Relaxed crystal structures

K2GeTe4 (P21/c), relaxed in HSEsol:
{"group": "P2_1/c", "cell": {"a": 12.59, "b": 8.46, "c": 9.966, "beta": 104.18}, "sites": [["K", "4e", 0.044, 0.0665, 0.2113], ["K", "4e", 0.3462, 0.0742, 0.6966], ["Ge", "4e", 0.2567, 0.6401, 0.5367], ["Te", "4e", 0.1151, 0.6509, 0.0283], ["Te", "4e", 0.203, 0.1404, 0.959], ["Te", "4e", 0.3489, 0.5267, 0.78], ["Te", "4e", 0.4301, 0.7312, 0.4554]]}

Rb2SnTe4 (P21/c), relaxed in HSEsol:
{"group": "P2_1/c", "cell": {"a": 13.061, "b": 9.427, "c": 9.933, "beta": 107.58}, "sites": [["Rb", "4e", 0.0453, 0.0734, 0.227], ["Rb", "4e", 0.336, 0.0893, 0.6948], ["Sn", "4e", 0.2671, 0.6268, 0.5581], ["Te", "4e", 0.1246, 0.6677, 0.0389], ["Te", "4e", 0.1946, 0.1328, 0.9664], ["Te", "4e", 0.3802, 0.5503, 0.8361], ["Te", "4e", 0.4413, 0.6956, 0.4608]]}

Cs2GeTe4 (P21/c), relaxed in HSEsol:
{"group": "P2_1/c", "cell": {"a": 13.586, "b": 8.94, "c": 10.158, "beta": 104.5}, "sites": [["Cs", "4e", 0.0467, 0.0684, 0.2182], ["Cs", "4e", 0.3602, 0.0801, 0.6942], ["Ge", "4e", 0.2555, 0.6439, 0.5427], ["Te", "4e", 0.1232, 0.6639, 0.0418], ["Te", "4e", 0.2102, 0.1207, 0.962], ["Te", "4e", 0.3411, 0.5359, 0.7836], ["Te", "4e", 0.415, 0.7402, 0.4649]]}

Rb2SiTe4 (P21/c), relaxed in HSEsol:
{"group": "P2_1/c", "cell": {"a": 13.015, "b": 8.638, "c": 9.907, "beta": 103.86}, "sites": [["Rb", "4e", 0.0458, 0.0649, 0.2168], ["Rb", "4e", 0.3552, 0.0747, 0.6908], ["Si", "4e", 0.2558, 0.6395, 0.54], ["Te", "4e", 0.1212, 0.6665, 0.0357], ["Te", "4e", 0.2084, 0.1263, 0.9589], ["Te", "4e", 0.3423, 0.5304, 0.7774], ["Te", "4e", 0.4182, 0.735, 0.4623]]}

Na2SiTe4 (P21/c), relaxed in HSEsol:
{"group": "P2_1/c", "cell": {"a": 11.599, "b": 8.654, "c": 9.38, "beta": 108.06}, "sites": [["Na", "4e", 0.0281, 0.1001, 0.2222], ["Na", "4e", 0.3203, 0.0999, 0.7162], ["Si", "4e", 0.267, 0.631, 0.5604], ["Te", "4e", 0.1323, 0.6462, 0.0335], ["Te", "4e", 0.1782, 0.1277, 0.9812], ["Te", "4e", 0.3795, 0.5438, 0.8226], ["Te", "4e", 0.4435, 0.6801, 0.4574]]}

Na2SnTe4 (P21/c), relaxed in r2SCAN:
{"group": "P2_1/c", "cell": {"a": 12.686, "b": 8.908, "c": 9.311, "beta": 103.52}, "sites": [["Na", "4e", 0.0081, 0.1182, 0.2038], ["Na", "4e", 0.2919, 0.0958, 0.6904], ["Sn", "4e", 0.2631, 0.6165, 0.5653], ["Te", "4e", 0.1272, 0.644, 0.0344], ["Te", "4e", 0.1658, 0.1498, 0.9697], ["Te", "4e", 0.3874, 0.542, 0.8471], ["Te", "4e", 0.4348, 0.666, 0.4214]]}

Na2GeTe4 (P21/c), relaxed in HSEsol:
{"group": "P2_1/c", "cell": {"a": 11.542, "b": 8.733, "c": 9.474, "beta": 107.84}, "sites": [["Na", "4e", 0.0233, 0.1083, 0.2217], ["Na", "4e", 0.3183, 0.1065, 0.7206], ["Ge", "4e", 0.2672, 0.6323, 0.5623], ["Te", "4e", 0.1319, 0.6352, 0.0351], ["Te", "4e", 0.1715, 0.1299, 0.9837], ["Te", "4e", 0.3873, 0.5464, 0.8286], ["Te", "4e", 0.4491, 0.6784, 0.4552]]}

K2SnTe4 (P21/c), relaxed in HSEsol:
{"group": "P2_1/c", "cell": {"a": 12.647, "b": 9.254, "c": 9.832, "beta": 107.76}, "sites": [["K", "4e", 0.0376, 0.089, 0.2255], ["K", "4e", 0.3298, 0.0984, 0.7027], ["Sn", "4e", 0.269, 0.6285, 0.5604], ["Te", "4e", 0.1274, 0.6527, 0.0331], ["Te", "4e", 0.1857, 0.1342, 0.9712], ["Te", "4e", 0.3889, 0.552, 0.8397], ["Te", "4e", 0.4487, 0.6846, 0.4571]]}

Rb2GeTe4 (P21/c), relaxed in HSEsol:
{"group": "P2_1/c", "cell": {"a": 13.007, "b": 8.58, "c": 10.118, "beta": 103.87}, "sites": [["Rb", "4e", 0.045, 0.0652, 0.2124], ["Rb", "4e", 0.3538, 0.0734, 0.6962], ["Ge", "4e", 0.2555, 0.6432, 0.5384], ["Te", "4e", 0.1165, 0.6552, 0.0333], ["Te", "4e", 0.2078, 0.1336, 0.9604], ["Te", "4e", 0.3436, 0.5283, 0.7776], ["Te", "4e", 0.4228, 0.7411, 0.4601]]}

K2SiTe4 (P21/c), relaxed in HSEsol:
{"group": "P2_1/c", "cell": {"a": 12.609, "b": 8.461, "c": 9.77, "beta": 103.82}, "sites": [["K", "4e", 0.0451, 0.061, 0.2133], ["K", "4e", 0.3481, 0.0693, 0.6888], ["Si", "4e", 0.2562, 0.6362, 0.5369], ["Te", "4e", 0.1174, 0.6644, 0.0304], ["Te", "4e", 0.2058, 0.1353, 0.9555], ["Te", "4e", 0.3457, 0.525, 0.7768], ["Te", "4e", 0.424, 0.7309, 0.4578]]}
